Relaxed crystal structures

Pt2CoGa (I4/mmm), relaxed in OFR2:
{"group": "I4/mmm", "cell": {"a": 3.897, "c": 7.239}, "sites": [["Co", "2a", 0, 0, 0], ["Ga", "2b", 0, 0, 0.5], ["Pt", "4d", 0, 0.5, 0.25]]}

Co5Pt4Ga3 (C2/m), relaxed in r2SCAN:
{"group": "C2/m", "cell": {"a": 12.972, "b": 5.56, "c": 4.412, "beta": 98.07}, "sites": [["Co", "2a", 0, 0, 0], ["Ga", "2b", 0, 0.5, 0], ["Co", "4h", 0, 0.248, 0.5], ["Ga", "4i", 0.1563, 0, 0.6956], ["Co", "4i", 0.1455, 0.5, 0.6883], ["Pt", "8j", 0.1714, 0.2499, 0.2044]]}
